Relaxed structures: Fm-3m MgO(100) on Ia-3 Dy2O3(110)

9 cells of MgO(100) on 1 of Dy2O3(110), with [011] along [1-1-1]; the film is strained by +3.1% and −2.8% in the plane and +0.0% along its normal. The learned potential PET-MAD placed the film on the substrate, for up to three pairs of terminations. DFT then relaxed up to 6 Å on each side of the interface, with the rest of the substrate held and the rest of the film rigid, and the same atoms of each slab alone.

The interface (40 Dy, 81 Mg and 141 O atoms), relaxed in r2SCAN+rVV10:
262
Lattice="9.1537 0 0 -3.0512 8.6302 0 0 0 50.4" pbc="T T F"
O 5.145 0.819 7.133
O 5.414 7.994 7.144
Dy 1.732 5.115 7.176
O 3.921 5.131 7.215
O -0.434 5.513 7.341
Dy 4.372 2.923 7.378
Dy -1.75 7.255 7.394
O 2.042 3.065 7.465
O 6.482 3.267 7.529
Dy 7.298 1.181 7.555
Dy 4.388 6.594 8.759
O -0.758 8.537 8.763
O 2.034 6.392 8.889
O -0.49 2.267 9.047
Dy -1.495 4.277 9.013
Dy 1.499 8.612 9.079
O 6.594 6.322 9.166
O 6.784 0.093 9.414
Dy 1.683 2.012 9.366
O 4.015 2.174 9.405
O 6.587 3.245 10.828
O 4.064 5.603 10.805
Dy -1.329 7.393 10.78
O -0.474 5.253 10.911
Dy 7.806 1.363 10.991
Dy 1.725 5.671 11.007
O 2.048 3.466 11.077
O 0.847 0.788 11.167
Dy 4.392 3.39 11.229
O 0.833 7.826 11.15
O 3.904 8.624 12.542
Dy 7.432 4.454 12.621
O -2.324 6.708 12.63
O 3.779 1.839 12.773
Dy 1.526 2.158 12.862
Dy 4.577 6.473 12.862
O -0.727 2.476 12.95
O 2.324 6.237 13.093
Dy 1.722 8.491 13.102
O 5.25 4.321 13.181
Dy 7.825 0.94 14.489
O 2.199 3.51 14.565
O -0.852 5.114 14.575
O 0.997 0.856 14.653
Dy 4.38 2.958 14.73
Dy -1.722 7.273 14.73
O 0.475 7.698 14.807
O 5.628 1.086 14.895
O 5.106 7.374 14.885
Dy 1.329 5.533 14.971
O 5.375 4.233 16.279
O 8.157 2.112 16.367
Dy 1.329 2.297 16.358
O 2.577 6.612 16.51
Dy 4.577 0 16.599
Dy -1.526 4.315 16.599
O 3.526 2.018 16.687
Dy 4.774 6.334 16.84
O -2.054 6.518 16.83
O 0.727 4.397 16.918
Dy 4.774 3.097 18.226
O 0.997 1.256 18.312
O 0.475 7.545 18.302
O 5.628 0.932 18.39
Dy 7.825 1.357 18.467
Dy 1.722 5.672 18.467
O 5.106 7.774 18.544
O 6.955 3.516 18.622
O 3.904 5.12 18.632
Dy -1.722 7.691 18.708
O 0.821 4.315 19.981
Dy 4.372 0.151 20.107
O 3.787 2.39 20.102
Dy 1.527 2.167 20.293
O 6.829 6.149 20.263
Dy 4.581 6.483 20.333
O 2.337 6.811 20.4
O 8.419 1.905 20.594
Dy -1.322 4.154 20.552
O -0.876 8.623 20.684
Dy 1.769 5.281 21.955
O 5.242 0.834 22.078
O 4.068 5.185 22.082
O 5.259 7.827 22.131
Dy 4.369 3.002 22.237
O 2.043 3.068 22.259
O 6.618 3.358 22.339
Dy -1.727 7.224 22.266
O -0.452 5.39 22.36
Dy 7.445 1.23 22.579
O 2.131 6.499 23.701
O -0.683 8.471 23.712
Dy 4.365 6.691 23.82
Dy -1.425 4.309 23.937
Dy 1.729 1.833 24.037
Dy 1.546 8.599 23.998
O -0.396 2.354 24.086
O 6.414 6.002 24.197
O 3.824 2.321 24.266
O 6.727 0.101 24.377
Mg 3.392 2.774 26.328
O -1.378 4.227 26.305
Mg 6.255 5.705 26.337
O 1.663 1.351 26.359
O 1.643 4.191 26.417
O 4.684 7.035 26.406
O 4.755 1.236 26.544
Mg 0.074 2.748 26.467
O 4.768 4.226 26.494
O 1.63 7.135 26.505
Mg -2.926 8.517 26.544
Mg 3.311 8.56 26.456
Mg 6.239 2.712 26.578
Mg 3.11 5.626 26.552
Mg 0.174 5.704 26.561
O -1.375 7.105 26.609
O 7.798 1.346 26.671
Mg 0.076 8.507 26.651
Mg 4.731 1.317 28.616
Mg 1.67 1.363 28.612
O 0.15 2.79 28.601
O 3.206 2.763 28.573
O 6.253 2.784 28.623
Mg -1.39 4.221 28.62
Mg 1.678 4.179 28.577
Mg 4.73 4.215 28.581
O 0.148 5.633 28.608
O 3.18 5.64 28.596
O 6.247 5.641 28.605
Mg -1.407 7.073 28.637
Mg 1.681 7.106 28.619
Mg 4.721 7.067 28.601
O -2.899 8.524 28.621
O 3.213 8.501 28.638
Mg 7.779 1.326 28.653
O 0.125 8.537 28.656
O 1.667 1.339 30.71
O 4.725 1.332 30.711
O 7.778 1.335 30.72
Mg 0.149 2.777 30.713
Mg 3.202 2.772 30.7
Mg 6.243 2.773 30.715
O -1.379 4.209 30.71
O 1.675 4.205 30.703
O 4.718 4.208 30.704
Mg 0.151 5.643 30.709
Mg 3.193 5.64 30.707
Mg 6.241 5.643 30.711
O -1.382 7.08 30.718
O 1.668 7.082 30.711
O 4.723 7.078 30.709
Mg -2.905 8.521 30.715
Mg 0.14 8.526 30.719
Mg 3.2 8.517 30.714
Mg 1.67 1.331 32.807
Mg 4.722 1.331 32.807
Mg 7.773 1.331 32.807
O 0.145 2.769 32.807
O 3.196 2.769 32.807
O 6.247 2.769 32.807
Mg -1.381 4.207 32.807
Mg 1.67 4.207 32.807
Mg 4.722 4.207 32.807
O 0.145 5.646 32.807
O 3.196 5.646 32.807
O 6.247 5.646 32.807
Mg -1.381 7.084 32.807
Mg 1.67 7.084 32.807
Mg 4.722 7.084 32.807
O -2.906 8.523 32.807
O 0.145 8.523 32.807
O 3.196 8.523 32.807
O 1.67 1.331 34.9
O 4.722 1.331 34.9
O 7.773 1.331 34.9
Mg 0.145 2.769 34.9
Mg 3.196 2.769 34.9
Mg 6.247 2.769 34.9
O -1.381 4.207 34.9
O 1.67 4.207 34.9
O 4.722 4.207 34.9
Mg 0.145 5.646 34.9
Mg 3.196 5.646 34.9
Mg 6.247 5.646 34.9
O -1.381 7.084 34.9
O 1.67 7.084 34.9
O 4.722 7.084 34.9
Mg -2.906 8.523 34.9
Mg 0.145 8.523 34.9
Mg 3.196 8.523 34.9
Mg 1.67 1.331 36.993
Mg 4.722 1.331 36.993
Mg 7.773 1.331 36.993
O 0.145 2.769 36.993
O 3.196 2.769 36.993
O 6.247 2.769 36.993
Mg -1.381 4.207 36.993
Mg 1.67 4.207 36.993
Mg 4.722 4.207 36.993
O 0.145 5.646 36.993
O 3.196 5.646 36.993
O 6.247 5.646 36.993
Mg -1.381 7.084 36.993
Mg 1.67 7.084 36.993
Mg 4.722 7.084 36.993
O -2.906 8.523 36.993
O 0.145 8.523 36.993
O 3.196 8.523 36.993
O 1.671 1.329 39.071
O 4.722 1.329 39.071
O 7.773 1.329 39.071
Mg 0.145 2.767 39.088
Mg 3.196 2.767 39.088
Mg 6.247 2.767 39.088
O -1.381 4.205 39.071
O 1.671 4.205 39.071
O 4.722 4.205 39.071
Mg 0.145 5.644 39.088
Mg 3.196 5.644 39.088
Mg 6.247 5.644 39.088
O -1.381 7.082 39.071
O 1.671 7.082 39.071
O 4.722 7.082 39.071
Mg -2.906 8.52 39.088
Mg 0.145 8.52 39.088
Mg 3.196 8.52 39.088
Mg 1.671 1.328 41.178
Mg 4.722 1.328 41.178
Mg 7.773 1.328 41.178
O 0.145 2.766 41.16
O 3.196 2.766 41.16
O 6.248 2.766 41.16
Mg -1.381 4.205 41.178
Mg 1.671 4.205 41.178
Mg 4.722 4.205 41.178
O 0.145 5.642 41.16
O 3.197 5.642 41.16
O 6.248 5.642 41.16
Mg -1.381 7.081 41.178
Mg 1.671 7.081 41.178
Mg 4.722 7.081 41.178
O -2.906 8.519 41.16
O 0.145 8.519 41.16
O 3.197 8.519 41.16
O 1.671 1.328 43.279
O 4.722 1.328 43.279
O 7.773 1.328 43.279
Mg 0.145 2.766 43.262
Mg 3.196 2.766 43.262
Mg 6.247 2.766 43.262
O -1.381 4.204 43.279
O 1.671 4.204 43.279
O 4.722 4.204 43.279
Mg 0.145 5.642 43.262
Mg 3.196 5.642 43.262
Mg 6.247 5.642 43.262
O -1.38 7.081 43.279
O 1.671 7.081 43.279
O 4.722 7.081 43.279
Mg -2.906 8.519 43.262
Mg 0.145 8.519 43.262
Mg 3.196 8.519 43.262

The strained slab of Fm-3m MgO(100) alone (81 Mg and 81 O atoms), relaxed in r2SCAN+rVV10:
162
Lattice="9.1537 0 0 -3.0512 8.6302 0 0 0 30.24" pbc="T T F"
O 1.662 1.332 6.714
O 4.713 1.332 6.714
O 7.764 1.332 6.714
O -1.39 4.209 6.714
O 1.662 4.209 6.714
O 4.713 4.209 6.714
O -1.39 7.086 6.714
O 1.662 7.086 6.714
O 4.713 7.086 6.714
Mg 0.136 2.771 6.755
Mg 3.187 2.771 6.755
Mg 6.238 2.771 6.755
Mg 0.136 5.647 6.755
Mg 3.187 5.647 6.755
Mg 6.238 5.647 6.755
Mg -2.915 8.524 6.755
Mg 0.136 8.524 6.755
Mg 3.187 8.524 6.755
Mg 1.662 1.332 8.83
Mg 4.713 1.332 8.83
Mg 7.764 1.332 8.83
O 0.136 2.771 8.837
O 3.187 2.771 8.837
O 6.239 2.771 8.837
Mg -1.39 4.209 8.83
Mg 1.662 4.209 8.83
Mg 4.713 4.209 8.83
O 0.136 5.647 8.837
O 3.187 5.647 8.837
O 6.238 5.647 8.837
Mg -1.39 7.086 8.83
Mg 1.662 7.086 8.83
Mg 4.713 7.086 8.83
O -2.915 8.524 8.837
O 0.136 8.524 8.837
O 3.187 8.524 8.837
O 1.662 1.332 10.93
O 4.713 1.332 10.93
O 7.764 1.332 10.93
Mg 0.136 2.771 10.931
Mg 3.187 2.771 10.931
Mg 6.239 2.771 10.931
O -1.389 4.209 10.93
O 1.662 4.209 10.93
O 4.713 4.209 10.93
Mg 0.136 5.647 10.931
Mg 3.187 5.647 10.931
Mg 6.239 5.647 10.931
O -1.389 7.086 10.93
O 1.662 7.086 10.93
O 4.713 7.086 10.93
Mg -2.915 8.524 10.931
Mg 0.136 8.524 10.931
Mg 3.187 8.524 10.931
Mg 1.662 1.332 13.027
Mg 4.713 1.332 13.027
Mg 7.764 1.332 13.027
O 0.136 2.771 13.027
O 3.188 2.771 13.027
O 6.239 2.771 13.027
Mg -1.389 4.209 13.027
Mg 1.662 4.209 13.027
Mg 4.713 4.209 13.027
O 0.136 5.647 13.027
O 3.187 5.647 13.027
O 6.239 5.647 13.027
Mg -1.389 7.086 13.027
Mg 1.662 7.086 13.027
Mg 4.713 7.086 13.027
O -2.915 8.524 13.027
O 0.136 8.524 13.027
O 3.188 8.524 13.027
O 1.662 1.332 15.12
O 4.713 1.332 15.12
O 7.764 1.332 15.12
Mg 0.136 2.771 15.12
Mg 3.188 2.771 15.12
Mg 6.239 2.771 15.12
O -1.389 4.209 15.12
O 1.662 4.209 15.12
O 4.713 4.209 15.12
Mg 0.136 5.647 15.12
Mg 3.187 5.647 15.12
Mg 6.239 5.647 15.12
O -1.389 7.086 15.12
O 1.662 7.086 15.12
O 4.713 7.086 15.12
Mg -2.915 8.524 15.12
Mg 0.136 8.524 15.12
Mg 3.188 8.524 15.12
Mg 1.662 1.332 17.213
Mg 4.713 1.332 17.213
Mg 7.764 1.332 17.213
O 0.136 2.771 17.213
O 3.188 2.771 17.213
O 6.239 2.771 17.213
Mg -1.389 4.209 17.213
Mg 1.662 4.209 17.213
Mg 4.713 4.209 17.213
O 0.136 5.647 17.213
O 3.187 5.647 17.213
O 6.239 5.647 17.213
Mg -1.389 7.086 17.213
Mg 1.662 7.086 17.213
Mg 4.713 7.086 17.213
O -2.915 8.524 17.213
O 0.136 8.524 17.213
O 3.188 8.524 17.213
O 1.662 1.33 19.291
O 4.713 1.33 19.291
O 7.765 1.33 19.291
Mg 0.136 2.768 19.308
Mg 3.188 2.768 19.308
Mg 6.239 2.768 19.308
O -1.389 4.207 19.291
O 1.662 4.207 19.291
O 4.713 4.207 19.291
Mg 0.136 5.645 19.308
Mg 3.188 5.645 19.308
Mg 6.239 5.645 19.308
O -1.389 7.084 19.291
O 1.662 7.084 19.291
O 4.713 7.084 19.291
Mg -2.915 8.522 19.308
Mg 0.136 8.522 19.308
Mg 3.188 8.522 19.308
Mg 1.662 1.329 21.398
Mg 4.713 1.329 21.398
Mg 7.765 1.329 21.398
O 0.137 2.767 21.38
O 3.188 2.767 21.38
O 6.239 2.767 21.38
Mg -1.389 4.206 21.398
Mg 1.662 4.206 21.398
Mg 4.713 4.206 21.398
O 0.137 5.644 21.38
O 3.188 5.644 21.38
O 6.239 5.644 21.38
Mg -1.389 7.083 21.398
Mg 1.662 7.083 21.398
Mg 4.714 7.083 21.398
O -2.914 8.521 21.38
O 0.137 8.521 21.38
O 3.188 8.521 21.38
O 1.662 1.329 23.499
O 4.713 1.329 23.499
O 7.765 1.329 23.499
Mg 0.136 2.767 23.482
Mg 3.188 2.767 23.482
Mg 6.239 2.767 23.482
O -1.389 4.206 23.499
O 1.662 4.206 23.499
O 4.713 4.206 23.499
Mg 0.136 5.644 23.482
Mg 3.188 5.644 23.482
Mg 6.239 5.644 23.482
O -1.389 7.083 23.499
O 1.662 7.083 23.499
O 4.713 7.083 23.499
Mg -2.915 8.521 23.482
Mg 0.136 8.521 23.482
Mg 3.188 8.521 23.482

The interface (40 Dy, 81 Mg and 141 O atoms), relaxed in r2SCAN+rVV10:
262
Lattice="9.1537 0 0 -3.0512 8.6302 0 0 0 50.4" pbc="T T F"
O 0.855 4.252 7.095
O 3.824 2.335 7.157
Dy 4.31 0.214 7.282
O 6.643 5.915 7.313
O 2.444 6.97 7.354
Dy 1.538 2.22 7.462
Dy 4.603 6.518 7.491
Dy -1.241 4.162 7.64
O 2.265 0.017 7.704
O -0.663 1.954 7.665
Dy 1.72 5.336 8.807
O 5.244 7.819 9.045
O 5.243 0.812 9.106
O 4.033 5.219 9.084
Dy -1.712 7.254 9.12
Dy 4.401 2.991 9.196
O 6.592 3.377 9.341
O -0.466 5.39 9.342
Dy 7.465 1.255 9.447
O 2.08 3.1 9.381
O 2.052 6.427 10.832
O -0.734 8.53 10.757
Dy 4.372 6.618 10.877
O -0.462 2.306 11.021
Dy 4.572 0 11.109
Dy -1.512 4.323 11.096
O 6.577 6.33 11.16
Dy 1.731 2.022 11.325
O 4.048 2.21 11.324
O 6.841 0.073 11.42
Dy -1.329 7.412 12.721
O 6.577 3.229 12.797
O 4.048 5.572 12.807
O -0.475 5.248 12.886
Dy 7.825 1.357 12.962
O 2.054 3.459 13.039
Dy 1.722 5.672 12.962
O 0.852 0.805 13.127
O 0.852 7.831 13.117
Dy 4.38 3.375 13.203
O 3.904 8.624 14.511
Dy 7.432 4.454 14.59
O -2.324 6.708 14.599
O 3.779 1.839 14.742
Dy 1.526 2.158 14.831
Dy 4.577 6.473 14.831
O -0.727 2.476 14.919
O 2.324 6.237 15.062
Dy 1.722 8.491 15.071
O 5.25 4.321 15.15
Dy 7.825 0.94 16.458
O 2.199 3.51 16.534
O -0.852 5.114 16.544
O 0.997 0.856 16.622
Dy 4.38 2.958 16.699
Dy -1.722 7.273 16.699
O 0.475 7.698 16.776
O 5.628 1.086 16.864
Dy 1.329 5.533 16.94
O 5.106 7.374 16.854
O 5.375 4.233 18.248
O 8.157 2.112 18.336
Dy 1.329 2.297 18.327
O 2.577 6.612 18.479
Dy 4.577 0 18.568
Dy -1.526 4.315 18.568
O 3.526 2.018 18.656
Dy 4.774 6.334 18.808
O -2.054 6.518 18.799
O 0.727 4.397 18.887
O 0.987 1.217 20.241
Dy 4.785 3.099 20.205
O 0.457 7.535 20.269
O 5.616 0.925 20.375
Dy 7.813 1.332 20.401
Dy 1.737 5.677 20.428
O 5.104 7.746 20.537
O 6.973 3.531 20.615
O 3.911 5.113 20.608
Dy -1.753 7.681 20.65
O 3.736 2.367 22.042
O 0.85 4.328 21.966
Dy 4.332 0.11 22.058
Dy 1.473 2.172 22.281
O 6.828 6.145 22.261
Dy 4.568 6.391 22.405
O 2.372 6.825 22.375
O 8.412 1.844 22.474
O 2.162 0.033 22.625
Dy -1.329 4.15 22.621
Dy 1.755 5.209 23.867
O 3.981 4.987 23.98
Dy -1.732 7.3 24.029
O 5.079 0.766 24.05
Dy 7.194 1.024 24.138
Dy 4.308 2.875 24.104
O 6.565 3.154 24.059
O 5.279 7.78 24.16
O 1.833 3.056 24.262
O -0.33 5.706 24.312
Mg 1.12 3.161 26.219
O 0.196 1.331 26.437
O 1.927 5.228 26.353
Mg 0.016 6.064 26.41
O -1.818 7.145 26.391
Mg 5.455 8.009 26.446
O 6.71 0.466 26.459
O 3.043 2.278 26.526
Mg 2.128 0.434 26.634
Mg 4.816 1.249 26.589
O 5.559 3.267 26.601
O -0.814 4.207 26.636
Mg 3.777 4.343 26.629
Mg 6.463 5.124 26.563
Mg 2.771 7.121 26.59
O 0.89 8.025 26.577
Mg 7.487 2.447 26.685
O 4.631 6.166 26.67
O 2.078 0.392 28.644
Mg 0.222 1.367 28.62
Mg 2.937 2.328 28.637
O 1.089 3.257 28.632
Mg 1.883 5.173 28.636
O 0.047 6.144 28.636
Mg -1.816 7.098 28.64
O 2.76 7.114 28.649
O 5.489 8.085 28.638
Mg 6.685 0.395 28.674
O 4.813 1.325 28.668
O 7.502 2.306 28.684
Mg 5.616 3.274 28.677
Mg -0.765 4.235 28.652
O 3.75 4.249 28.675
O 6.494 5.197 28.661
Mg 4.636 6.171 28.681
Mg 0.894 8.033 28.655
Mg 2.084 0.398 30.748
O 0.224 1.355 30.748
O 2.937 2.308 30.748
Mg 1.072 3.265 30.743
O 1.909 5.192 30.748
O -1.812 7.109 30.745
O 6.666 0.39 30.757
Mg 4.796 1.346 30.751
Mg 7.513 2.315 30.758
O 5.639 3.274 30.753
O -0.793 4.229 30.752
Mg 3.77 4.236 30.756
Mg 6.496 5.19 30.75
Mg 0.048 6.146 30.751
O 4.628 6.155 30.756
Mg 2.76 7.106 30.755
O 0.895 8.061 30.751
Mg 5.484 8.074 30.751
O 2.085 0.395 32.847
Mg 6.662 0.395 32.847
Mg 0.221 1.354 32.847
O 4.798 1.354 32.847
Mg 2.933 2.313 32.847
O 7.51 2.313 32.847
O 1.068 3.272 32.847
Mg 5.645 3.272 32.847
Mg -0.796 4.231 32.847
O 3.781 4.231 32.847
Mg 1.916 5.19 32.847
O 6.493 5.19 32.847
O 0.051 6.149 32.847
Mg 4.628 6.149 32.847
Mg -1.813 7.108 32.847
O 2.763 7.108 32.847
Mg 0.899 8.067 32.847
O 5.476 8.067 32.847
Mg 2.085 0.395 34.94
O 6.662 0.395 34.94
O 0.221 1.354 34.94
Mg 4.798 1.354 34.94
O 2.933 2.313 34.94
Mg 7.51 2.313 34.94
Mg 1.068 3.272 34.94
O 5.645 3.272 34.94
O -0.796 4.231 34.94
Mg 3.781 4.231 34.94
O 1.916 5.19 34.94
Mg 6.493 5.19 34.94
Mg 0.051 6.149 34.94
O 4.628 6.149 34.94
O -1.813 7.108 34.94
Mg 2.763 7.108 34.94
O 0.899 8.067 34.94
Mg 5.476 8.067 34.94
O 2.085 0.395 37.033
Mg 6.662 0.395 37.033
Mg 0.221 1.354 37.033
O 4.798 1.354 37.033
Mg 2.933 2.313 37.033
O 7.51 2.313 37.033
O 1.068 3.272 37.033
Mg 5.645 3.272 37.033
Mg -0.796 4.231 37.033
O 3.781 4.231 37.033
Mg 1.916 5.19 37.033
O 6.493 5.19 37.033
O 0.051 6.149 37.033
Mg 4.628 6.149 37.033
Mg -1.813 7.108 37.033
O 2.763 7.108 37.033
Mg 0.899 8.067 37.033
O 5.476 8.067 37.033
Mg 2.083 0.395 39.128
O 6.66 0.395 39.111
O 0.219 1.354 39.111
Mg 4.795 1.354 39.128
O 2.931 2.313 39.111
Mg 7.508 2.312 39.128
Mg 1.066 3.271 39.128
O 5.643 3.272 39.111
O -0.798 4.231 39.111
Mg 3.778 4.23 39.128
O 1.914 5.189 39.111
Mg 6.49 5.189 39.128
Mg 0.049 6.148 39.128
O 4.626 6.148 39.111
O -1.816 7.107 39.111
Mg 2.761 7.107 39.128
O 0.897 8.066 39.111
Mg 5.473 8.066 39.128
O 2.082 0.395 41.2
Mg 6.659 0.395 41.218
Mg 0.218 1.354 41.218
O 4.794 1.354 41.2
Mg 2.93 2.312 41.218
O 7.506 2.312 41.2
O 1.065 3.271 41.2
Mg 5.642 3.271 41.218
Mg -0.799 4.23 41.218
O 3.777 4.23 41.2
Mg 1.913 5.189 41.218
O 6.489 5.189 41.2
O 0.048 6.148 41.2
Mg 4.625 6.148 41.218
Mg -1.816 7.107 41.218
O 2.76 7.107 41.2
Mg 0.896 8.066 41.218
O 5.472 8.066 41.2
Mg 2.082 0.394 43.302
O 6.659 0.395 43.319
O 0.218 1.353 43.319
Mg 4.794 1.353 43.302
O 2.93 2.312 43.319
Mg 7.507 2.312 43.302
Mg 1.065 3.271 43.302
O 5.642 3.271 43.319
O -0.799 4.23 43.319
Mg 3.777 4.23 43.302
O 1.913 5.189 43.319
Mg 6.489 5.189 43.302
Mg 0.048 6.148 43.302
O 4.625 6.148 43.319
O -1.816 7.107 43.319
Mg 2.76 7.107 43.302
O 0.896 8.066 43.319
Mg 5.472 8.066 43.302
